Relaxed structures from a DFT study of a Ge dangling bond (backed by two Ge and one O) near the interface of Al2O3 on Ge(001)

They can include metastable forms and reference structures, such as a clean host or a free molecule. Learned potentials proposed many of the starting structures, and made any amorphous part.

A reaction's end (Al52Ge96H4O90), relaxed in HSE06:
242
Lattice="11.3521 0 0 0 11.3521 0 0.9681 0.4424 29.8057" pbc="T T T"
O 8.533 8.744 0.081
Ge 5.007 10.564 0.445
Ge 2.056 1.961 0.532
Ge 4.384 4.237 0.486
Ge 7.464 1.428 0.678
Ge 10.599 4.884 0.745
Ge 1.076 6.553 0.812
Ge 7.469 7.454 0.82
Ge 9.877 9.713 0.865
Ge 3.348 0.323 1.905
Ge 5.969 2.943 1.917
Ge 0.306 3.045 1.937
Ge 3.075 5.749 1.962
Ge 5.842 8.801 1.988
Ge 8.848 5.863 2.105
Ge 0.239 8.484 2.074
Ge 8.777 0.078 2.179
Ge 1.755 10.13 3.226
Ge 4.471 7.262 3.339
Ge 10.285 1.563 3.392
Ge 7.337 4.416 3.37
Ge 4.636 1.605 3.507
Ge 1.763 4.321 3.477
Ge 7.343 10.015 3.543
Ge 10.188 7.242 3.625
Ge 0.363 0.143 4.783
Ge 8.8 2.985 4.784
Ge 5.935 5.861 4.785
Ge 3.085 8.693 4.768
Ge 5.987 0.141 4.914
Ge 3.164 2.956 4.914
Ge 0.316 5.759 4.878
Ge 8.775 8.661 4.979
Ge 1.701 7.255 6.246
Ge 4.521 10.062 6.247
Ge 1.734 1.529 6.293
Ge 7.42 1.575 6.28
Ge 4.563 4.437 6.265
Ge 10.216 4.37 6.259
Ge 7.345 7.21 6.308
Ge 10.256 10.117 6.261
Ge 8.842 0.165 7.698
Ge 0.28 2.962 7.677
Ge 5.978 3 7.677
Ge 3.131 5.843 7.672
Ge 8.806 5.792 7.681
Ge 0.277 8.655 7.677
Ge 5.936 8.664 7.686
Ge 3.144 11.464 7.7
Ge 4.564 1.556 9.106
Ge 10.239 1.572 9.131
Ge 1.704 4.404 9.09
Ge 7.41 4.383 9.106
Ge 4.535 7.25 9.102
Ge 10.208 7.227 9.114
Ge 1.704 10.06 9.088
Ge 7.387 10.081 9.095
Ge 6.01 0.169 10.544
Ge 3.091 2.942 10.512
Ge 8.805 2.97 10.542
Ge 5.988 5.832 10.465
Ge 11.649 5.818 10.542
Ge 3.097 8.647 10.503
Ge 8.783 8.65 10.533
Ge 11.676 11.497 10.501
Ge 4.561 4.399 11.818
Ge 4.512 10.084 11.872
Ge 10.23 10.118 11.883
Ge 1.686 1.526 12.006
Ge 7.437 1.566 12.021
Ge 10.253 4.35 11.954
Ge 7.349 7.216 11.959
Ge 1.696 7.275 11.977
Ge 5.932 3.049 13.308
Ge 3.173 5.779 13.254
Ge 8.828 5.782 13.328
Ge 5.867 8.671 13.304
Ge 11.624 8.774 13.355
Ge 3.143 11.437 13.391
Ge 8.955 11.517 13.416
Ge 11.55 2.865 13.46
Ge 1.797 4.316 14.64
Ge 7.356 10.096 14.597
Ge 4.647 1.502 14.724
Ge 10.186 7.316 14.686
Ge 7.448 4.328 14.779
Ge 4.471 7.208 14.754
Ge 1.65 10.157 14.919
Ge 10.126 1.623 15.154
Ge 11.768 5.897 15.831
Ge 6.453 0.504 15.971
Ge 6.258 6.063 15.995
Ge 8.548 8.581 16.033
Ge 3.1 2.794 16.106
Ge 2.78 8.36 16.158
Ge 7.927 2.483 16.376
Ge 0.575 0.438 16.563
O 7.454 7.25 16.668
O 1.504 7.065 16.819
H 11.047 5.219 17.011
O 1.765 1.908 17.082
O 6.374 3.14 17.377
O 9.093 9.497 17.381
H 5.951 11.514 17.361
O 3.595 9.117 17.465
O 3.577 3.543 17.644
O 5.784 5.846 17.72
O 8.702 2.334 18.05
O 11.714 10.985 18.071
O 6.477 9.152 18.207
Al 5.25 4.22 18.398
Al 6.6 7.35 18.547
Al 1.839 3.145 18.571
Al 0.987 6.749 18.584
Al 4.785 9.172 18.691
O 1.686 5.084 18.801
Al 7.045 2.399 18.972
O 11.408 3.057 18.976
Al 8.354 9.361 18.99
O 5.793 1.246 19.201
O 1.261 8.316 19.181
O 10.748 6.198 19.325
O 8.142 7.568 19.386
Al 11.698 9.772 19.374
Al 9.862 2.219 19.534
O 5.06 7.673 19.575
O 6.593 3.932 19.733
O 4.361 4.771 19.824
O 10.066 9.153 19.83
O 4.456 10.386 19.928
Al 11.195 4.572 20.026
O 7.714 10.643 20.052
O 2.488 3.006 20.222
Al 6.03 11.275 20.215
O 8.111 1.877 20.336
Al 2.704 4.919 20.326
Al 9.786 7.427 20.326
O 10.267 0.695 20.552
O 9.76 3.732 20.672
O 1.36 10.687 20.69
Al 5.615 4.419 21.135
O 2.95 6.567 21.08
Al 3.097 10.467 21.088
O 1.057 4.957 21.271
Al 4.522 7.487 21.262
Al 8.551 11.658 21.345
Al 11.623 0.432 21.648
Al 8.396 3.113 21.595
O 5.649 6.118 21.695
O 11.159 7.361 21.714
O 8.771 6.97 21.816
Al 2.724 2.384 21.87
Al 1.389 6.6 21.92
O 3.448 0.645 22.011
O 3.513 8.982 22.004
O 6.258 11.506 21.989
O 4.561 3.292 22.06
O 6.241 8.5 22.113
O 0.971 1.884 22.321
O 7.256 4.208 22.33
Al 7.068 6.968 22.282
O 8.808 1.668 22.563
O 8.499 10.332 22.672
Al 4.903 0.588 23.057
Al 10.033 7.092 23.053
Al 6.759 9.86 23.104
O 11.275 10.879 23.151
O 2.576 3.238 23.496
O 1.701 6.687 23.581
Al 4.297 3.446 23.807
Al 3.855 9.056 23.76
O 5.11 10.367 23.864
Al 0.897 2.682 24.045
O 7.387 6.428 23.951
Al 9.761 10.239 23.96
Al 7.106 4.574 24.091
O 10.376 5.776 24.229
O 10.004 8.448 24.171
O 4.826 1.815 24.308
Al 8.866 1.826 24.276
O 10.296 2.883 24.416
O 4.425 7.585 24.392
O 5.299 4.76 24.523
O 7.371 2.75 24.552
O 2.589 10.011 24.638
Al 1.046 10.903 24.558
Al 12.12 5.915 24.724
O 7.131 9.105 24.832
O 1.316 1.224 25.048
O 9.03 11.556 24.98
O 0.868 4.229 25.177
Al 9.931 4.383 25.382
Al 4.894 6.327 25.439
Al 7.633 7.455 25.37
O 11.218 10.055 25.579
O 8.153 4.694 25.659
Al 10.712 8.248 25.932
Al 5.174 1.455 26.05
O 12.016 6.978 26.135
O 6.579 11.717 26.166
Al 7.305 3.218 26.305
Al 6.414 9.964 26.262
O 9.037 7.628 26.402
Al 3.241 10.142 26.363
O 3.715 0.577 26.461
O 6.334 6.871 26.471
O 2.751 3.092 26.676
O 3.76 5.869 26.722
Al 8.396 11.66 26.711
Al 2.112 1.435 26.75
O 5.67 2.954 26.812
O 8.517 2.127 26.881
Al 0.899 3.829 26.953
O 10.442 4.042 27.04
O 2.753 8.504 26.967
O 4.873 9.601 26.952
O 1.687 10.969 27.222
Al 2.137 6.833 27.268
O 7.908 9.952 27.314
Al 11.258 10.562 27.428
O 11.926 2.157 27.48
Al 3.432 4.353 27.626
O 10.698 8.899 27.645
O 9.976 11.729 27.57
Al 10.131 2.261 27.753
O 1.754 5.088 27.862
Al 8.971 8.657 27.93
Al 6.386 6.823 28.279
Al 3.874 8.613 28.431
O 6.231 5.197 28.893
O 7.994 7.462 28.902
H 5.531 10.513 28.9
O 2.582 1.359 29.017
O 2.545 7.316 28.974
Al 2.126 11.037 28.989
O 5.243 7.793 29.063
H 10.981 5.035 29.183
O 11.765 10.778 29.295
O 9.579 2.587 29.41
O 3.941 3.774 29.378
O 3.286 9.919 29.449
O 7.293 0.746 29.701

A reaction's end (Al52Ge96H4O90), relaxed in HSE06:
242
Lattice="11.3521 0 0 0 11.3521 0 0.9681 0.4424 29.8057" pbc="T T T"
O 8.473 8.729 0.148
Ge 4.38 4.231 0.503
Ge 7.46 1.432 0.587
Ge 2.137 1.891 0.579
Ge 10.695 4.829 0.748
Ge 7.686 7.215 0.708
Ge 1.114 6.561 0.82
Ge 9.868 9.699 0.893
H 6.301 7.586 1.395
Ge 3.471 0.169 1.873
Ge 5.949 2.892 1.899
Ge 0.366 2.992 1.955
Ge 3.092 5.759 1.996
Ge 5.507 9.122 2.013
Ge 8.732 0.086 2.144
Ge 0.246 8.482 2.092
Ge 8.961 5.74 2.179
Ge 1.745 10.159 3.236
Ge 10.251 1.561 3.376
Ge 7.293 4.384 3.364
Ge 4.448 7.309 3.377
Ge 4.592 1.581 3.501
Ge 1.761 4.327 3.494
Ge 7.295 10.015 3.51
Ge 10.201 7.253 3.648
Ge 0.323 0.145 4.781
Ge 8.776 2.979 4.787
Ge 5.921 5.873 4.782
Ge 3.034 8.707 4.802
Ge 5.969 0.156 4.916
Ge 3.158 2.959 4.922
Ge 0.311 5.759 4.9
Ge 8.738 8.668 4.961
Ge 1.711 1.531 6.286
Ge 7.405 1.573 6.293
Ge 4.555 4.44 6.268
Ge 10.196 4.366 6.262
Ge 7.332 7.211 6.308
Ge 1.68 7.255 6.278
Ge 4.505 10.071 6.252
Ge 10.227 10.114 6.258
Ge 3.124 0.118 7.701
Ge 8.825 0.162 7.707
Ge 0.266 2.961 7.678
Ge 5.966 3.003 7.684
Ge 3.123 5.842 7.683
Ge 8.794 5.795 7.683
Ge 5.919 8.666 7.685
Ge 11.599 8.658 7.687
Ge 4.545 1.561 9.108
Ge 10.227 1.571 9.134
Ge 1.689 4.404 9.093
Ge 7.397 4.388 9.11
Ge 10.188 7.228 9.125
Ge 4.523 7.254 9.108
Ge 1.686 10.065 9.088
Ge 7.369 10.08 9.1
Ge 5.992 0.172 10.545
Ge 3.076 2.945 10.516
Ge 8.793 2.972 10.543
Ge 5.977 5.836 10.47
Ge 11.636 5.82 10.545
Ge 3.082 8.652 10.504
Ge 8.765 8.653 10.54
Ge 11.663 11.5 10.505
Ge 4.549 4.402 11.819
Ge 4.497 10.086 11.875
Ge 10.217 10.12 11.886
Ge 1.674 1.528 12.011
Ge 7.424 1.569 12.02
Ge 10.242 4.351 11.956
Ge 7.335 7.218 11.966
Ge 1.684 7.278 11.978
Ge 5.923 3.053 13.307
Ge 3.162 5.782 13.255
Ge 8.817 5.784 13.33
Ge 5.854 8.675 13.307
Ge 11.612 8.777 13.357
Ge 3.132 11.44 13.394
Ge 8.942 11.521 13.417
Ge 11.54 2.869 13.463
Ge 1.79 4.318 14.64
Ge 7.345 10.098 14.599
Ge 4.64 1.505 14.722
Ge 10.179 7.316 14.688
Ge 7.44 4.328 14.779
Ge 4.463 7.209 14.754
Ge 1.641 10.158 14.92
Ge 10.12 1.622 15.155
Ge 11.762 5.898 15.833
Ge 6.445 0.507 15.972
Ge 6.252 6.064 15.993
Ge 8.542 8.583 16.031
Ge 3.095 2.795 16.103
Ge 2.775 8.363 16.158
Ge 7.929 2.481 16.373
Ge 0.571 0.439 16.564
O 7.446 7.254 16.669
O 1.499 7.067 16.82
H 11.043 5.22 17.015
O 1.762 1.909 17.08
O 6.373 3.137 17.376
O 9.09 9.499 17.38
H 5.94 11.519 17.361
O 3.593 9.122 17.463
O 3.574 3.544 17.642
O 5.78 5.847 17.719
O 8.703 2.333 18.051
O 11.712 10.991 18.075
O 6.477 9.158 18.208
Al 5.251 4.219 18.394
Al 6.599 7.352 18.542
Al 1.842 3.146 18.569
Al 0.987 6.754 18.583
Al 4.783 9.175 18.689
O 1.686 5.088 18.803
Al 7.048 2.402 18.972
O 11.411 3.06 18.974
Al 8.351 9.364 18.988
O 5.793 1.253 19.211
O 1.262 8.32 19.182
O 10.749 6.2 19.322
O 8.139 7.571 19.386
Al 11.698 9.776 19.375
Al 9.867 2.223 19.53
O 5.058 7.676 19.57
O 6.598 3.937 19.727
O 4.363 4.768 19.822
O 10.064 9.157 19.827
O 4.455 10.388 19.928
Al 11.201 4.575 20.025
O 7.715 10.648 20.051
O 2.489 3.007 20.221
Al 6.03 11.276 20.215
O 8.115 1.88 20.338
Al 2.707 4.922 20.325
Al 9.79 7.431 20.319
O 10.273 0.698 20.55
O 9.768 3.734 20.672
O 1.36 10.688 20.694
Al 5.62 4.417 21.128
O 2.957 6.569 21.079
Al 3.098 10.467 21.09
O 1.062 4.962 21.272
Al 4.528 7.491 21.259
Al 8.561 11.663 21.338
Al 8.406 3.112 21.597
Al 11.627 0.438 21.651
O 5.654 6.118 21.685
O 11.17 7.368 21.703
O 8.782 6.978 21.812
Al 2.727 2.385 21.867
Al 1.397 6.606 21.916
O 3.447 0.645 22.014
O 3.516 8.984 22.01
O 6.251 11.497 21.992
O 4.568 3.288 22.055
O 6.241 8.499 22.101
O 0.975 1.889 22.321
O 7.261 4.207 22.322
Al 7.076 6.969 22.262
O 8.818 1.667 22.567
O 8.5 10.337 22.664
Al 10.05 7.102 23.044
Al 4.9 0.585 23.062
Al 6.757 9.865 23.084
O 11.276 10.892 23.159
O 2.583 3.242 23.491
O 1.705 6.704 23.578
Al 4.302 3.446 23.8
Al 3.852 9.055 23.768
O 7.387 6.425 23.929
O 5.113 10.365 23.874
Al 0.905 2.689 24.045
Al 9.757 10.248 23.951
Al 7.109 4.575 24.08
O 10.388 5.788 24.226
O 10.033 8.464 24.153
O 4.826 1.815 24.31
Al 8.875 1.829 24.282
O 10.305 2.892 24.414
O 4.427 7.583 24.397
O 7.375 2.753 24.544
O 5.302 4.759 24.517
O 2.589 10.019 24.643
Al 1.047 10.911 24.566
Al 12.131 5.926 24.724
O 7.136 9.108 24.809
O 9.034 11.556 24.988
O 1.324 1.232 25.051
O 0.885 4.24 25.173
Al 7.625 7.454 25.339
Al 9.938 4.395 25.374
Al 4.893 6.318 25.436
O 8.159 4.701 25.646
O 11.229 10.058 25.597
Al 10.728 8.258 25.918
Al 5.174 1.468 26.052
O 12.029 6.989 26.138
Al 6.407 9.976 26.223
O 6.582 11.731 26.168
Al 7.315 3.224 26.295
O 9.042 7.639 26.347
Al 3.237 10.154 26.369
O 3.717 0.589 26.473
O 6.345 6.856 26.451
O 2.758 3.1 26.692
O 3.773 5.868 26.735
Al 8.397 11.674 26.727
Al 2.112 1.443 26.758
O 5.684 2.961 26.811
O 8.543 2.143 26.856
O 4.877 9.609 26.927
Al 0.91 3.844 26.951
O 10.454 4.066 27.03
O 2.76 8.512 26.971
O 1.684 10.978 27.232
Al 2.154 6.842 27.278
O 7.889 9.95 27.302
Al 11.255 10.559 27.446
O 11.928 2.17 27.468
O 9.977 11.733 27.589
Al 10.144 2.282 27.745
Al 3.435 4.356 27.654
O 10.672 8.895 27.652
O 1.759 5.103 27.872
Al 8.947 8.645 27.863
Al 6.406 6.796 28.255
Al 3.922 8.624 28.406
O 8.073 7.376 28.826
O 6.232 5.195 28.91
O 2.555 1.358 29.048
O 2.6 7.32 28.982
O 5.313 7.829 29.025
Al 2.132 11.03 28.998
H 10.99 5.036 29.214
O 11.772 10.722 29.306
O 9.62 2.642 29.401
O 3.948 3.766 29.397
O 3.345 9.944 29.41
O 7.348 0.809 29.475
Ge 5.954 10.993 29.672
